Relaxed surfaces of Ni26CdPt49Rh2 (P3)

Miller indices refer to the conventional cell with roughly a = 9.9 Å, c = 13.1 Å. A slab's termination, or an adsorbate's site, needn't be the most stable one. Unless it was free, the lattice is the bulk crystal's, which may come from another functional.

A (0001) slab (1 Cd, 26 Ni, 49 Pt and 2 Rh atoms, net moment 1.1 μB), relaxed in r2SCAN with the first 26 atoms held:
78
Lattice="9.86 0 0 -4.93 8.539 0 0 0 25.1427" pbc="T T F"
Pt 1.518 0.437 11.307
Pt 8.722 1.096 11.307
Pt 6.062 1.75 11.305
Pt 3.415 2.414 11.305
Pt 0.759 3.083 11.3
Pt -1.882 3.728 11.298
Pt 5.313 4.374 11.305
Pt 2.642 5.045 11.298
Rh 0 5.693 11.309
Pt -2.639 6.34 11.3
Pt 4.55 7.006 11.307
Pt 1.88 7.655 11.3
Pt -0.76 8.304 11.298
Pt 5.692 0.247 13.72
Pt 3.051 0.883 13.729
Pt 0.386 1.532 13.73
Pt 7.57 2.201 13.729
Rh 4.93 2.846 13.718
Pt 2.298 3.486 13.72
Pt -0.384 4.163 13.707
Pt 6.8 4.806 13.72
Pt 4.169 5.455 13.729
Pt 1.517 6.125 13.707
Pt -1.133 6.79 13.707
Pt -3.796 7.439 13.73
Pt 3.41 8.107 13.73
Pt 5.688 0.218 7.227
Pt 3.033 0.876 7.226
Pt 0.379 1.532 7.225
Pt 7.585 2.189 7.226
Pt 4.93 2.846 7.228
Pt 2.275 3.504 7.227
Pt -0.379 4.16 7.22
Pt 6.827 4.817 7.227
Pt 4.172 5.474 7.226
Pt 1.517 6.131 7.22
Pt -1.138 6.787 7.22
Pt -3.792 7.444 7.225
Pt 3.413 8.101 7.225
Ni 0 0 9.265
Ni 7.202 0.653 9.265
Ni 4.548 1.31 9.265
Ni 1.895 1.975 9.265
Ni -0.754 2.631 9.262
Ni 6.451 3.284 9.265
Ni 3.791 3.945 9.265
Ni 1.119 4.618 9.271
Ni -1.49 5.261 9.271
Ni 5.693 5.911 9.265
Ni 3.029 6.57 9.262
Ni 0.371 7.199 9.271
Ni -2.274 7.877 9.262
Ni 0 0 15.766
Ni 7.199 0.663 15.765
Ni 4.559 1.34 15.753
Ni 1.905 1.973 15.765
Ni -0.762 2.652 15.759
Ni 6.42 3.279 15.753
Ni 3.811 3.921 15.753
Ni 1.079 4.65 15.774
Ni -1.442 5.279 15.774
Ni 5.686 5.903 15.765
Ni 3.014 6.553 15.759
Ni 0.363 7.148 15.774
Ni -2.252 7.873 15.759
Pt 1.526 0.425 17.792
Pt 8.729 1.109 17.792
Pt 6.061 1.741 17.8
Pt 3.407 2.419 17.8
Pt 0.755 3.049 17.793
Pt -1.914 3.72 17.793
Pt 5.322 4.378 17.8
Pt 2.665 5.021 17.793
Pt -2.667 6.361 17.793
Pt 4.535 7.005 17.792
Pt 1.912 7.668 17.793
Pt -0.751 8.336 17.793
Cd 0 5.693 18.282
